Relaxed crystal structures

Sc7SbS5 (Cmcm), relaxed in r2SCAN+rVV10:
{"group": "Cmcm", "cell": {"a": 3.733, "b": 12.1, "c": 21.754}, "sites": [["Sc", "4c", 0, 0.4833, 0.25], ["Sc", "8f", 0, 0.0955, 0.6144], ["Sc", "8f", 0, 0.1755, 0.1735], ["Sc", "8f", 0, 0.3603, 0.5364], ["Sb", "4c", 0, 0.803, 0.25], ["S", "4a", 0, 0, 0], ["S", "8f", 0, 0.2747, 0.0716], ["S", "8f", 0, 0.4555, 0.6403]]}

Y7SbS5 (Cmcm), relaxed in r2SCAN+rVV10:
{"group": "Cmcm", "cell": {"a": 3.966, "b": 12.866, "c": 23.212}, "sites": [["Y", "4c", 0, 0.4781, 0.25], ["Y", "8f", 0, 0.0959, 0.6134], ["Y", "8f", 0, 0.1773, 0.1731], ["Y", "8f", 0, 0.3626, 0.5365], ["Sb", "4c", 0, 0.8011, 0.25], ["S", "4a", 0, 0, 0], ["S", "8f", 0, 0.2741, 0.0701], ["S", "8f", 0, 0.4565, 0.6401]]}

Y7SbS5 (Cmcm), relaxed in PBEsol:
{"group": "Cmcm", "cell": {"a": 3.933, "b": 12.696, "c": 23.07}, "sites": [["Y", "4c", 0, 0.4794, 0.25], ["Y", "8f", 0, 0.0931, 0.6118], ["Y", "8f", 0, 0.1778, 0.1726], ["Y", "8f", 0, 0.3629, 0.5366], ["Sb", "4c", 0, 0.8011, 0.25], ["S", "4a", 0, 0, 0], ["S", "8f", 0, 0.2746, 0.0701], ["S", "8f", 0, 0.4554, 0.6406]]}

Sc7AsS5 (Cmcm), relaxed in r2SCAN+rVV10:
{"group": "Cmcm", "cell": {"a": 3.666, "b": 12.042, "c": 21.508}, "sites": [["Sc", "4c", 0, 0.4695, 0.25], ["Sc", "8f", 0, 0.0935, 0.6166], ["Sc", "8f", 0, 0.1854, 0.1782], ["Sc", "8f", 0, 0.3609, 0.5376], ["As", "4c", 0, 0.8072, 0.25], ["S", "4a", 0, 0, 0], ["S", "8f", 0, 0.2765, 0.0725], ["S", "8f", 0, 0.4509, 0.6435]]}

BiSc7S5 (Cmcm), relaxed in r2SCAN+rVV10:
{"group": "Cmcm", "cell": {"a": 3.757, "b": 12.104, "c": 21.875}, "sites": [["Sc", "4c", 0, 0.4887, 0.25], ["Sc", "8f", 0, 0.0941, 0.6116], ["Sc", "8f", 0, 0.1726, 0.1717], ["Sc", "8f", 0, 0.3603, 0.5363], ["Bi", "4c", 0, 0.8026, 0.25], ["S", "4a", 0, 0, 0], ["S", "8f", 0, 0.2743, 0.0711], ["S", "8f", 0, 0.4568, 0.6396]]}

Sc7SbSe5 (Cmcm), relaxed in r2SCAN+rVV10:
{"group": "Cmcm", "cell": {"a": 3.841, "b": 12.64, "c": 22.559}, "sites": [["Sc", "4c", 0, 0.4786, 0.25], ["Sc", "8f", 0, 0.0994, 0.6215], ["Sc", "8f", 0, 0.1825, 0.179], ["Sc", "8f", 0, 0.3606, 0.5366], ["Sb", "4c", 0, 0.8085, 0.25], ["Se", "4a", 0, 0, 0], ["Se", "8f", 0, 0.2758, 0.0729], ["Se", "8f", 0, 0.4526, 0.6414]]}
